Relaxed point defects in MgBe4Se5 (I-4)

Each is one defect in a periodic cell, named by the atoms that it adds and removes. Nearby atoms may have rearranged, and its site needn't be the most stable one. Unless it was free, the lattice is the bulk crystal's, which may come from another functional.

One Se vacancy (Be20Mg5Se24, charge +2), relaxed in r2SCAN+rVV10:
49
Lattice="0 8.3642 -5.3298 8.3642 0 -5.3298 -4.1821 -4.1821 -7.9946" pbc="T T T"
Be 3.379 1.586 -16.015
Se 5.103 2.444 -14.855
Se 0.014 4.179 -14.655
Se 1.893 0.906 -14.448
Be 2.151 -1.057 -13.661
Be 0.787 2.538 -13.301
Mg 4.175 4.221 -13.311
Se 0.893 -1.868 -12.128
Se -0.927 1.792 -12.142
Se 2.345 3.287 -11.86
Se -2.35 5.096 -11.899
Se 5.993 5.125 -11.85
Be 1.643 -3.424 -10.68
Mg -0.026 -0.029 -10.688
Be -1.582 3.368 -10.711
Be 6.7 3.398 -10.689
Be 1.615 5.051 -10.665
Mg 8.339 8.315 -10.651
Be 5 6.731 -10.648
Be 5.216 -2.036 -10.347
Be 3.135 2.032 -10.321
Se 3.264 -2.316 -9.539
Se 5.085 2.325 -9.505
Se 3.258 6.001 -9.479
Se 0.007 4.189 -9.333
Se -1.878 -0.914 -9.155
Se 6.6 -0.942 -9.166
Se 1.745 0.918 -9.15
Se 6.547 7.394 -9.164
Be -2.16 1.046 -8.351
Be -0.777 -2.535 -7.999
Be 2.585 -0.81 -7.992
Be 5.757 0.768 -8.015
Be 0.832 2.601 -7.954
Mg 4.219 4.222 -7.99
Be -0.78 5.791 -7.956
Be 2.561 7.539 -8.003
Se 7.427 1.74 -6.859
Se 0.946 -1.798 -6.838
Se -0.92 1.838 -6.792
Se 0.95 6.544 -6.806
Se 4.173 -0.009 -6.657
Se 2.401 3.262 -6.519
Mg 0.022 -0.01 -5.353
Be 1.63 4.999 -5.354
Be 3.304 1.602 -5.324
Se -0.012 4.166 -4.022
Se 1.794 0.921 -3.835
Be 0.797 2.564 -2.701

One Se vacancy (Be20Mg5Se24, charge -2), loosely relaxed in r2SCAN+rVV10:
49
Lattice="0 8.3642 -5.3298 8.3642 0 -5.3298 -4.1821 -4.1821 -7.9946" pbc="T T T"
Be 3.331 1.643 -16.034
Se 5.085 2.253 -14.83
Se 0.012 4.165 -14.738
Se 1.775 0.907 -14.595
Mg 4.255 4.189 -13.472
Be 2.58 -0.821 -13.4
Be 0.797 2.528 -13.357
Mg -3.437 4.537 -12.882
Se 0.903 -1.799 -12.187
Se -0.946 1.877 -12.178
Se 4.161 -0.046 -12.04
Se 2.395 3.278 -11.906
Se 5.989 5.101 -11.834
Be 1.639 -3.383 -10.744
Mg -0.043 0.055 -10.743
Be 3.364 1.588 -10.75
Be 6.729 3.344 -10.684
Be 1.604 5.004 -10.724
Be 5.089 6.78 -10.648
Be -2.09 4.016 -10.263
Be 5.273 -2.493 -10.179
Se 3.162 -2.336 -9.477
Se 5.108 2.329 -9.49
Se 3.264 6.011 -9.525
Se -0.024 4.252 -9.311
Se 6.736 7.53 -9.28
Se -1.793 -0.959 -9.226
Se 1.782 0.945 -9.225
Se 6.558 -0.972 -9.15
Mg 4.142 4.162 -8.055
Be -0.962 -2.669 -8.044
Be 2.469 -0.815 -8.023
Be -2.627 0.747 -8.02
Be 5.844 0.802 -7.983
Be 0.782 2.566 -8.032
Be 2.535 7.523 -8.017
Be -0.762 5.875 -7.902
Se 0.803 -1.855 -6.854
Se 7.502 1.724 -6.755
Se -0.959 1.795 -6.848
Se 4.151 -0.006 -6.685
Se 0.933 6.675 -6.716
Se 2.334 3.257 -6.553
Mg -0.069 -0.036 -5.36
Be 1.665 5.056 -5.364
Be 3.334 1.633 -5.346
Se -0.006 4.165 -4.028
Se 1.772 0.903 -3.898
Be 0.792 2.536 -2.66

One Se vacancy (Be20Mg5Se24, charge +1, atomic moments summing to 0.3 μB), relaxed in r2SCAN+rVV10:
49
Lattice="0 8.3642 -5.3298 8.3642 0 -5.3298 -4.1821 -4.1821 -7.9946" pbc="T T T"
Be 3.371 1.604 -16
Se 5.108 2.402 -14.833
Se 0.006 4.181 -14.659
Se 1.86 0.922 -14.48
Be 2.335 -0.95 -13.513
Be 0.812 2.549 -13.31
Mg 4.183 4.206 -13.333
Se 0.907 -1.837 -12.137
Se -0.92 1.8 -12.146
Se 2.369 3.269 -11.858
Se -2.364 5.104 -11.868
Se 5.99 5.112 -11.844
Be 1.633 -3.39 -10.682
Mg -0.015 -0.015 -10.668
Be -1.599 3.361 -10.692
Be 6.719 3.371 -10.686
Be 1.623 5.027 -10.672
Mg 8.351 8.345 -10.656
Be 5.003 6.734 -10.649
Be 5.115 -1.829 -10.498
Be 3.237 1.832 -10.485
Se 3.256 -2.336 -9.52
Se 5.099 2.33 -9.505
Se 3.261 5.989 -9.479
Se 0.005 4.186 -9.331
Se -1.854 -0.928 -9.164
Se 6.569 -0.94 -9.169
Se 1.781 0.923 -9.166
Se 6.553 7.415 -9.172
Be -2.355 0.936 -8.186
Be -0.805 -2.547 -7.992
Be 2.57 -0.818 -8.003
Be 5.778 0.792 -8.011
Be 0.832 2.581 -7.971
Mg 4.213 4.186 -7.998
Be -0.804 5.796 -7.967
Be 2.557 7.534 -8.01
Se 0.935 -1.803 -6.828
Se -0.925 1.824 -6.811
Se 7.428 1.779 -6.838
Se 0.937 6.548 -6.808
Se 4.174 -0.007 -6.661
Se 2.39 3.256 -6.519
Be 1.633 5.002 -5.351
Mg -0.004 -0.007 -5.345
Be 3.329 1.61 -5.321
Se -0.007 4.172 -4.015
Se 1.795 0.92 -3.845
Be 0.808 2.559 -2.681

One Se vacancy (Be20Mg5Se24, charge -3, atomic moments summing to 0.4 μB), loosely relaxed in r2SCAN+rVV10:
49
Lattice="0 8.3642 -5.3298 8.3642 0 -5.3298 -4.1821 -4.1821 -7.9946" pbc="T T T"
Be 3.328 1.635 -16.061
Se 5.051 2.218 -14.816
Se 0.045 4.152 -14.799
Se 1.778 0.894 -14.623
Mg 4.322 4.229 -13.481
Be 2.588 -0.831 -13.423
Be 0.815 2.53 -13.403
Mg -3.212 4.565 -12.684
Se 0.902 -1.797 -12.211
Se -0.921 1.873 -12.23
Se 4.144 -0.042 -12.042
Se 2.408 3.287 -11.94
Se 5.995 5.115 -11.78
Be 1.653 -3.385 -10.77
Mg -0.032 0.072 -10.778
Be 3.356 1.602 -10.761
Be 6.73 3.345 -10.678
Be 1.588 4.993 -10.744
Be 5.084 6.784 -10.617
Be 5.216 -2.536 -10.083
Be -2.186 4.038 -10.086
Se 5.105 2.327 -9.489
Se 3.24 6.006 -9.53
Se 3.113 -2.332 -9.449
Se -1.775 -0.931 -9.268
Se -0.035 4.246 -9.309
Se 6.747 7.529 -9.292
Se 1.774 0.95 -9.229
Se 6.541 -0.968 -9.139
Be -0.956 -2.687 -8.14
Mg 4.13 4.164 -8.07
Be 2.445 -0.821 -8.008
Be -2.639 0.739 -8.024
Be 5.865 0.808 -7.972
Be 0.776 2.573 -8.042
Be 2.521 7.515 -8.012
Be -0.787 5.866 -7.897
Se 0.776 -1.852 -6.861
Se -0.964 1.791 -6.851
Se 7.523 1.719 -6.752
Se 4.15 -0.008 -6.681
Se 0.922 6.686 -6.707
Se 2.332 3.253 -6.567
Mg -0.094 -0.046 -5.353
Be 3.332 1.628 -5.354
Be 1.672 5.062 -5.391
Se 0.005 4.159 -4.047
Se 1.766 0.899 -3.907
Be 0.797 2.542 -2.663

One Mg vacancy (Be20Mg4Se25, charge -1, atomic moments summing to 0.7 μB), relaxed in r2SCAN+rVV10:
49
Lattice="0 8.3642 -5.3298 8.3642 0 -5.3298 -4.1821 -4.1821 -7.9946" pbc="T T T"
Be 3.321 1.685 -16.023
Se 5.109 2.366 -14.818
Se 0.027 4.162 -14.668
Se 1.839 0.882 -14.505
Be 2.603 -0.917 -13.361
Be 0.832 2.533 -13.319
Mg 4.184 4.178 -13.343
Se 0.931 -1.824 -12.156
Se -0.916 1.815 -12.137
Se 4.198 -0.019 -12.005
Se -2.472 5.036 -11.942
Se 2.378 3.254 -11.836
Se 5.975 5.102 -11.834
Be 1.665 -3.425 -10.729
Be 5.018 -1.703 -10.707
Mg 0.003 -0.017 -10.671
Be 3.37 1.605 -10.657
Be -1.667 3.417 -10.714
Be 6.741 3.36 -10.668
Be 1.632 5.022 -10.66
Be 5.079 6.784 -10.6
Se 3.253 -2.38 -9.494
Se 5.114 2.362 -9.472
Se 3.259 6.012 -9.46
Se -0.005 4.214 -9.319
Se 6.677 7.484 -9.271
Se -1.806 -0.938 -9.189
Se 6.535 -0.943 -9.216
Se 1.812 0.926 -9.18
Be -0.885 -2.603 -7.958
Be 2.563 -0.841 -8.013
Be -2.555 0.818 -8.028
Be 5.858 0.82 -7.976
Be 0.823 2.576 -7.993
Mg 4.194 4.19 -7.995
Be -0.834 5.855 -7.953
Be 2.528 7.557 -7.969
Se 0.917 -1.828 -6.823
Se 7.505 1.684 -6.785
Se -0.923 1.814 -6.822
Se 0.872 6.641 -6.789
Se 4.181 0.006 -6.67
Se 2.352 3.305 -6.517
Mg -0.002 -0.012 -5.339
Be 3.355 1.643 -5.33
Be 1.578 5.091 -5.334
Se -0.014 4.183 -3.991
Se 1.813 0.929 -3.868
Be 0.79 2.524 -2.633

One interstitial Se atom (Be20Mg5Se26, charge -2), loosely relaxed in r2SCAN+rVV10:
51
Lattice="0 8.3642 -5.3298 8.3642 0 -5.3298 -4.1821 -4.1821 -7.9946" pbc="T T T"
Be 3.333 1.754 -15.993
Se 5.12 2.377 -14.777
Se -0.056 4.207 -14.659
Se 1.791 1.195 -14.42
Be 0.781 2.713 -13.269
Mg 4.188 4.19 -13.316
Be 2.404 -0.334 -12.889
Se -0.929 1.808 -12.138
Se -2.528 4.929 -12.05
Se 0.829 -1.607 -11.938
Se 6.051 5.024 -11.863
Se 4.225 0.13 -11.81
Se 2.398 3.261 -11.803
Be 4.861 -1.845 -10.831
Be 1.53 -3.319 -10.697
Be -1.674 3.341 -10.73
Be 5.061 6.67 -10.689
Be 6.777 3.314 -10.633
Be 1.676 4.975 -10.65
Mg -0.176 0.087 -10.478
Be 3.4 1.694 -10.522
Se 3.187 -2.451 -9.51
Se 3.407 5.771 -9.473
Se 5.183 2.328 -9.422
Se 0.027 4.064 -9.376
Se 6.554 7.529 -9.265
Se -1.969 -0.947 -9.109
Se 1.827 0.884 -9.132
Be 5.991 0.486 -8.356
Be -0.802 5.673 -8.073
Be 2.68 7.402 -8.133
Be -0.909 -2.579 -7.991
Be 2.607 -0.884 -8.005
Be -2.552 0.833 -7.916
Be 0.886 2.506 -7.939
Mg 4.377 4.074 -7.845
Se 0.965 6.409 -6.872
Se 0.93 -1.878 -6.829
Se 4.416 -0.106 -6.843
Se -0.848 1.751 -6.752
Se 2.454 3.198 -6.498
Se 7.072 2.392 -6.211
Mg 8.173 0.121 -5.76
Be 3.734 1.565 -5.487
Be 1.649 4.945 -5.342
Mg 0.171 -0.076 -5.229
Se -1.908 -1.364 -4.183
Se 2.374 0.646 -4.21
Se -0.041 4.247 -3.942
Se -0.242 0.766 -2.939
Be 0.294 2.729 -2.282

One interstitial Se atom (Be20Mg5Se26, charge -1, atomic moments summing to 0.7 μB), loosely relaxed in r2SCAN+rVV10:
51
Lattice="0 8.3642 -5.3298 8.3642 0 -5.3298 -4.1821 -4.1821 -7.9946" pbc="T T T"
Be 3.313 1.787 -15.979
Se 5.099 2.403 -14.772
Se -0.064 4.178 -14.69
Se 1.767 1.135 -14.439
Be 0.776 2.676 -13.279
Mg 4.173 4.206 -13.3
Be 2.346 -0.446 -12.968
Se -0.941 1.824 -12.132
Se 0.767 -1.663 -11.952
Se -2.489 4.993 -11.982
Se 4.175 0.077 -11.868
Se 6.046 5.05 -11.861
Se 2.39 3.232 -11.815
Be 4.899 -1.78 -10.756
Be 1.547 -3.334 -10.696
Be -1.672 3.355 -10.706
Be 1.675 4.955 -10.664
Be 5.067 6.682 -10.671
Be 6.771 3.349 -10.636
Mg -0.145 0.109 -10.492
Be 3.394 1.655 -10.549
Se 3.194 -2.431 -9.506
Se 5.204 2.307 -9.45
Se 3.436 5.687 -9.472
Se 0.025 4.089 -9.371
Se 6.573 7.546 -9.268
Se -1.931 -0.903 -9.092
Se 1.832 0.894 -9.125
Be 6.098 0.669 -8.202
Be -0.8 5.683 -8.053
Be 2.702 7.264 -8.085
Be -0.901 -2.599 -8.007
Be 2.605 -0.877 -8.001
Be 0.859 2.517 -7.954
Be -2.581 0.87 -7.926
Mg 4.343 4 -7.839
Se 0.922 -1.915 -6.869
Se 0.968 6.403 -6.86
Se 4.391 -0.071 -6.8
Se -0.884 1.787 -6.769
Se 2.393 3.194 -6.461
Se 7.061 2.257 -6.349
Be 3.597 1.587 -5.452
Mg 0.01 -0.123 -5.354
Be 1.635 4.966 -5.307
Se 2.292 0.339 -4.332
Se -1.888 -1.238 -4.048
Se -0.065 4.313 -3.94
Se 0.091 0.938 -2.99
Be 0.385 2.891 -2.275
Mg -0.073 0.104 -0.381

One interstitial Mg atom (Be20Mg6Se25, charge +2), loosely relaxed in r2SCAN+rVV10:
51
Lattice="0 8.3642 -5.3298 8.3642 0 -5.3298 -4.1821 -4.1821 -7.9946" pbc="T T T"
Be 3.35 1.67 -15.932
Se 5.144 2.37 -14.806
Se 0.008 4.158 -14.725
Se 1.824 0.935 -14.501
Mg 4.15 4.174 -13.368
Be 2.537 -0.776 -13.315
Be 0.824 2.56 -13.33
Mg -4.128 4.16 -13.286
Se 0.922 -1.807 -12.16
Se -0.921 1.83 -12.159
Se 4.194 0.008 -12.002
Se 2.394 3.204 -11.851
Se 5.965 5.207 -11.941
Se -2.313 5.126 -11.846
Be 6.663 3.554 -10.797
Be 1.647 -3.349 -10.708
Be 5.037 -1.607 -10.714
Mg 0.049 0.038 -10.693
Be 3.341 1.594 -10.672
Be -1.6 3.363 -10.675
Be 1.671 4.925 -10.677
Be 5.015 6.764 -10.634
Se 3.318 -2.363 -9.551
Se 5.082 2.437 -9.464
Se 3.248 6.01 -9.515
Se 0.018 4.182 -9.325
Se 6.616 -0.829 -9.227
Se 1.834 0.928 -9.161
Se 6.573 7.437 -9.186
Se -1.709 -0.879 -9.124
Be 2.611 -0.853 -8.087
Be -0.803 -2.627 -8.041
Be -2.567 0.847 -7.987
Be 0.873 2.579 -7.979
Mg 4.168 4.274 -7.965
Be -0.769 5.84 -8.016
Be 2.559 7.512 -8.019
Be 5.684 0.816 -7.897
Se 1.052 -2.02 -6.979
Se 7.461 1.822 -6.778
Se 0.939 6.565 -6.824
Se -0.888 1.805 -6.743
Se 4.132 -0.001 -6.633
Se 2.383 3.283 -6.513
Mg 0.182 -0.303 -5.569
Be 1.664 5.033 -5.369
Be 3.351 1.68 -5.334
Mg -0.794 1.691 -4.051
Se 0.003 4.223 -3.991
Se 1.755 0.939 -3.867
Be 0.974 2.661 -2.519

One interstitial Be atom (Be21Mg5Se25, charge +2), relaxed in r2SCAN+rVV10:
51
Lattice="0 8.3642 -5.3298 8.3642 0 -5.3298 -4.1821 -4.1821 -7.9946" pbc="T T T"
Be 3.281 1.758 -15.832
Se 5.114 2.356 -14.76
Se -0.04 4.171 -14.677
Se 1.785 0.913 -14.47
Mg 4.168 -4.163 -13.292
Be 2.556 -0.84 -13.319
Be 0.798 2.565 -13.301
Mg 4.152 4.189 -13.301
Se 0.926 -1.813 -12.13
Se -0.93 1.822 -12.119
Se 4.171 -0.023 -11.965
Se 2.35 3.237 -11.837
Se -2.379 5.096 -11.817
Se 5.975 5.098 -11.821
Be 1.605 -3.359 -10.66
Mg 0.014 0.007 -10.654
Be 3.333 1.621 -10.659
Be -1.637 3.357 -10.659
Be 6.646 3.38 -10.651
Be 1.602 4.973 -10.685
Be 4.985 -1.66 -10.629
Be 5 6.736 -10.633
Se 3.236 -2.388 -9.478
Se 5.091 2.344 -9.471
Se 3.216 6.005 -9.498
Se -0.019 4.179 -9.319
Se -1.792 -0.936 -9.162
Se 1.822 0.914 -9.162
Se 6.539 7.435 -9.158
Se 6.5 -0.958 -9.129
Be 0.852 2.564 -8.071
Mg 4.256 4.236 -8.079
Be -0.854 -2.6 -7.976
Be 2.561 -0.846 -8.01
Be -2.68 0.729 -8.044
Be 5.804 0.818 -7.989
Be -0.859 5.783 -7.97
Be 2.571 7.429 -7.953
Se 0.932 -1.876 -6.857
Se 7.429 1.813 -6.805
Se 0.884 6.577 -6.817
Se 4.184 -0.015 -6.66
Se -0.835 1.815 -6.732
Se 2.404 3.291 -6.523
Mg -0.072 -0.228 -5.324
Be 3.447 1.601 -5.335
Be 0.748 2.501 -5.272
Be 1.661 5.126 -5.349
Se 0.023 4.19 -4.004
Se 1.751 0.976 -3.921
Be 0.818 2.563 -2.56

Se in place of one Mg atom (Be20Mg4Se26, charge +2), loosely relaxed in r2SCAN+rVV10:
50
Lattice="0 8.3642 -5.3298 8.3642 0 -5.3298 -4.1821 -4.1821 -7.9946" pbc="T T T"
Be 3.39 1.565 -15.953
Se 5.09 2.36 -14.809
Se 0.003 4.163 -14.689
Se 1.792 0.914 -14.538
Be 2.524 -0.795 -13.301
Be 0.828 2.547 -13.316
Mg 4.15 4.169 -13.323
Se 0.899 -1.808 -12.175
Se -0.939 1.806 -12.166
Se 4.157 0.003 -12.007
Se 2.35 3.24 -11.84
Se -2.328 5.124 -11.815
Se 5.966 5.094 -11.832
Be 1.599 -3.279 -10.67
Mg -0.009 0.002 -10.669
Be -1.635 3.275 -10.655
Be 6.716 3.327 -10.681
Be 1.592 4.991 -10.701
Be 4.933 6.714 -10.719
Se 8.341 8.347 -10.682
Be 4.923 -1.586 -10.648
Be 3.316 1.612 -10.644
Se 3.231 -2.378 -9.484
Se 5.093 2.355 -9.479
Se 3.225 5.981 -9.484
Se -0.028 4.182 -9.34
Se 6.527 -0.954 -9.219
Se -1.828 -0.933 -9.191
Se 1.783 0.92 -9.177
Se 6.471 7.405 -9.131
Be -0.797 -2.541 -8.069
Be 5.713 0.757 -8.066
Be 2.591 7.577 -8.062
Be 2.511 -0.83 -8.028
Be -2.57 0.819 -8.008
Be 0.791 2.535 -7.991
Mg 4.15 4.157 -8.012
Be -0.941 5.771 -8.028
Se 7.391 1.841 -6.887
Se 0.925 6.476 -6.886
Se 0.89 -1.83 -6.824
Se -0.954 1.81 -6.827
Se 4.141 -0.016 -6.679
Se 2.331 3.261 -6.531
Mg -0.022 0.002 -5.365
Be 3.333 1.628 -5.349
Be 1.63 4.95 -5.29
Se -0.026 4.151 -3.993
Se 1.797 0.914 -3.878
Be 0.894 2.546 -2.695

Se in place of one Mg atom (Be20Mg4Se26, charge -2), loosely relaxed in r2SCAN+rVV10:
50
Lattice="0 8.3642 -5.3298 8.3642 0 -5.3298 -4.1821 -4.1821 -7.9946" pbc="T T T"
Be 3.454 1.437 -15.783
Se 5.173 2.34 -14.749
Se -0.09 4.171 -14.588
Se 1.791 0.79 -14.358
Be 2.565 -0.988 -13.305
Be 0.798 2.535 -13.297
Mg 4.212 4.2 -13.348
Se 0.895 -1.894 -12.095
Se -0.946 1.804 -12.142
Se 4.197 -0.043 -11.99
Se 2.375 3.272 -11.893
Se -2.47 5.048 -11.88
Se 6.054 5.114 -11.906
Be 5.309 7 -10.885
Be 5.054 -1.697 -10.677
Mg -0.056 -0.037 -10.702
Be 3.346 1.629 -10.714
Be -1.638 3.405 -10.722
Be 6.761 3.392 -10.699
Be 1.63 5.044 -10.716
Be 1.585 -3.447 -10.572
Se 3.295 6.048 -9.653
Se 5.075 2.436 -9.558
Se 3.246 -2.378 -9.497
Se 0.014 4.188 -9.377
Se 1.766 0.939 -9.266
Se -1.826 -0.948 -9.177
Se 6.55 -0.917 -9.194
Se 6.287 7.054 -8.599
Be 2.493 -0.812 -8.086
Be 5.791 0.896 -8.095
Mg 4.207 4.317 -8.072
Be 2.567 7.472 -8.074
Be -2.518 0.797 -7.978
Be 0.852 2.584 -8.027
Be -0.721 5.831 -7.998
Be -0.946 -2.607 -7.924
Se 7.429 1.873 -6.972
Se 0.877 -1.802 -6.868
Se 0.996 6.575 -6.89
Se 4.103 0.057 -6.815
Se -0.874 1.808 -6.807
Se 2.414 3.283 -6.575
Be 1.634 5.083 -5.454
Be 3.353 1.629 -5.378
Mg 0.011 -0.027 -5.323
Se 7.112 -0.143 -5.16
Se 0.052 4.198 -4.035
Se 1.834 0.92 -3.892
Be 0.842 2.547 -2.714

Se in place of one Mg atom (Be20Mg4Se26, charge -4), loosely relaxed in r2SCAN+rVV10:
50
Lattice="0 8.3642 -5.3298 8.3642 0 -5.3298 -4.1821 -4.1821 -7.9946" pbc="T T T"
Se 2.954 3.516 -16.054
Be 3.483 1.504 -15.791
Se -0.062 4.174 -14.612
Se 1.798 0.811 -14.467
Mg 4.019 4.017 -13.846
Be 2.637 -0.918 -13.355
Be 0.843 2.523 -13.375
Se 0.968 -1.912 -12.166
Se -0.904 1.776 -12.221
Se 5.762 4.842 -12.204
Se 4.24 -0.01 -12.012
Se 2.407 3.289 -11.995
Se -2.517 5.032 -11.856
Be 4.83 6.606 -11.104
Se 6.685 7.575 -10.901
Mg -0.012 -0.051 -10.763
Be 3.413 1.713 -10.755
Be 6.63 3.376 -10.802
Be -1.561 3.365 -10.728
Be 1.649 4.983 -10.731
Be 4.999 -1.656 -10.631
Be 1.613 -3.269 -10.452
Se 5.1 2.41 -9.577
Se 3.338 6.019 -9.577
Se 3.181 -2.068 -9.377
Se -2.969 2.079 -9.439
Se 0.043 4.191 -9.445
Se 1.73 1.051 -9.347
Se -1.731 -1.021 -9.204
Se 6.523 -0.874 -9.164
Be 2.347 -0.608 -8.071
Be 0.826 2.648 -8.102
Mg 4.238 4.181 -8.101
Be 2.585 7.537 -8.075
Be -0.954 -2.659 -7.894
Be -2.37 0.69 -7.945
Be 6.119 0.354 -7.338
Be -1.101 6.424 -7.328
Se 7.579 1.951 -6.885
Se 1.059 6.574 -6.937
Se 0.842 -1.79 -6.824
Se 3.909 0.074 -6.781
Se -0.798 1.778 -6.79
Se 2.409 3.294 -6.583
Be 1.622 5.108 -5.476
Be 3.342 1.649 -5.363
Mg 0.004 -0.033 -5.246
Se -0.034 4.278 -4.153
Se 1.836 0.974 -3.876
Be 0.813 2.663 -2.751

Se in place of one Mg atom (Be20Mg4Se26, charge +1, atomic moments summing to 0.7 μB), loosely relaxed in r2SCAN+rVV10:
50
Lattice="0 8.3642 -5.3298 8.3642 0 -5.3298 -4.1821 -4.1821 -7.9946" pbc="T T T"
Be 3.376 1.576 -15.936
Se 5.092 2.366 -14.802
Se -0.017 4.181 -14.658
Se 1.783 0.908 -14.515
Be 2.534 -0.795 -13.287
Be 0.813 2.554 -13.317
Mg 4.171 4.18 -13.317
Se -0.937 1.799 -12.158
Se 0.914 -1.816 -12.148
Se 4.17 -0.002 -11.995
Se 2.351 3.247 -11.852
Se -2.371 5.11 -11.829
Se 5.995 5.111 -11.836
Be 4.976 -1.629 -10.661
Mg -0.009 0.002 -10.658
Be 3.322 1.617 -10.661
Be -1.666 3.325 -10.697
Be 6.724 3.342 -10.687
Be 1.584 4.993 -10.701
Be 4.964 6.719 -10.67
Be 1.601 -3.296 -10.629
Se 3.25 -2.37 -9.472
Se 5.08 2.373 -9.504
Se 3.223 5.973 -9.5
Se -0.032 4.157 -9.36
Se -1.825 -0.929 -9.18
Se 6.545 -0.935 -9.193
Se 1.799 0.919 -9.177
Se 6.433 7.383 -9.049
Be 5.745 0.811 -8.064
Be 2.604 7.565 -8.056
Be -0.857 -2.558 -7.997
Be 2.537 -0.828 -8.012
Be -2.571 0.823 -8.01
Be 0.801 2.539 -7.996
Mg 4.152 4.169 -8.011
Be -0.875 5.765 -8.038
Se 7.384 1.922 -6.91
Se 0.989 6.43 -6.925
Se 0.899 -1.822 -6.827
Se -0.943 1.808 -6.823
Se 4.175 -0.006 -6.668
Se 2.352 3.241 -6.525
Se 8.015 -0.185 -5.613
Mg -0.013 -0.005 -5.353
Be 3.349 1.619 -5.332
Be 1.647 4.957 -5.309
Se -0.014 4.174 -4.004
Se 1.802 0.919 -3.864
Be 0.887 2.571 -2.689

Se in place of one Mg atom (Be20Mg4Se26, charge -1, atomic moments summing to 0.7 μB), relaxed in r2SCAN+rVV10:
50
Lattice="0 8.3642 -5.3298 8.3642 0 -5.3298 -4.1821 -4.1821 -7.9946" pbc="T T T"
Be 3.402 1.496 -15.839
Se 5.126 2.356 -14.773
Se -0.078 4.173 -14.602
Se 1.77 0.834 -14.429
Be 2.581 -0.911 -13.325
Be 0.79 2.537 -13.299
Mg 4.175 4.186 -13.326
Se 0.948 -1.9 -12.132
Se -0.947 1.785 -12.141
Se 4.192 -0.027 -12.001
Se 2.35 3.255 -11.872
Se -2.42 5.076 -11.865
Se 6.033 5.093 -11.894
Be 5.352 6.944 -10.848
Be 5.051 -1.684 -10.683
Mg -0.005 -0.045 -10.7
Be 3.336 1.62 -10.698
Be -1.653 3.392 -10.717
Be 6.748 3.364 -10.698
Be 1.608 5.023 -10.684
Be 1.572 -3.371 -10.541
Se 3.247 6.023 -9.589
Se 3.257 -2.369 -9.477
Se 5.07 2.417 -9.548
Se -0.01 4.158 -9.367
Se -1.807 -0.934 -9.187
Se 6.545 -0.922 -9.186
Se 1.791 0.92 -9.22
Se 6.298 7.199 -8.752
Be 5.778 0.881 -8.092
Mg 4.153 4.256 -8.064
Be 2.553 7.508 -8.062
Be 2.527 -0.826 -8.033
Be -2.536 0.809 -8.002
Be 0.833 2.565 -8.011
Be -0.781 5.792 -8.026
Be -0.912 -2.58 -7.923
Se 7.415 1.914 -6.982
Se 0.951 6.538 -6.888
Se 0.899 -1.81 -6.843
Se -0.897 1.799 -6.812
Se 4.152 0.047 -6.742
Se 2.387 3.268 -6.542
Se 7.378 -0.221 -5.373
Be 3.358 1.623 -5.351
Be 1.621 5.051 -5.4
Mg 0.003 -0.028 -5.326
Se 0.015 4.203 -4.026
Se 1.823 0.93 -3.879
Be 0.87 2.571 -2.705

Se in place of one Mg atom (Be20Mg4Se26, charge -3, atomic moments summing to 0.6 μB), loosely relaxed in r2SCAN+rVV10:
50
Lattice="0 8.3642 -5.3298 8.3642 0 -5.3298 -4.1821 -4.1821 -7.9946" pbc="T T T"
Se 3.007 3.454 -16.243
Be 3.513 1.455 -15.778
Se -0.02 4.141 -14.626
Se 1.82 0.814 -14.462
Mg 4.089 4.021 -13.801
Be 2.63 -0.948 -13.371
Be 0.85 2.503 -13.347
Se 0.972 -1.921 -12.157
Se -0.889 1.758 -12.195
Se 5.807 4.867 -12.113
Se 4.246 -0.051 -12
Se 2.438 3.264 -11.986
Se -2.467 5.027 -11.853
Be 4.818 6.618 -11.059
Be 3.362 1.635 -10.76
Be 6.707 3.361 -10.773
Se 6.569 7.713 -10.763
Mg -0.033 -0.088 -10.746
Be -1.533 3.358 -10.716
Be 1.644 4.956 -10.723
Be 5.042 -1.688 -10.625
Be 1.642 -3.318 -10.485
Se 5.065 2.426 -9.557
Se 3.298 6.035 -9.57
Se 3.209 -2.149 -9.39
Se -2.974 2.088 -9.415
Se 0.053 4.181 -9.417
Se 1.721 1.004 -9.333
Se -1.759 -1.046 -9.188
Se 6.518 -0.856 -9.108
Be 2.375 -0.666 -8.074
Be 0.831 2.625 -8.085
Mg 4.206 4.252 -8.058
Be 5.799 0.947 -8.049
Be 2.554 7.547 -8.043
Be -0.915 -2.675 -7.908
Be -2.376 0.674 -7.924
Be -1.119 6.54 -7.162
Se 3.973 0.098 -6.85
Se 7.504 1.901 -6.947
Se 0.872 -1.819 -6.831
Se -0.798 1.746 -6.759
Se 1.032 6.614 -6.842
Se 2.409 3.284 -6.576
Be 1.638 5.097 -5.454
Be 3.359 1.632 -5.374
Mg 0.022 -0.089 -5.234
Se -0.004 4.25 -4.127
Se 1.847 0.96 -3.879
Be 0.807 2.628 -2.738
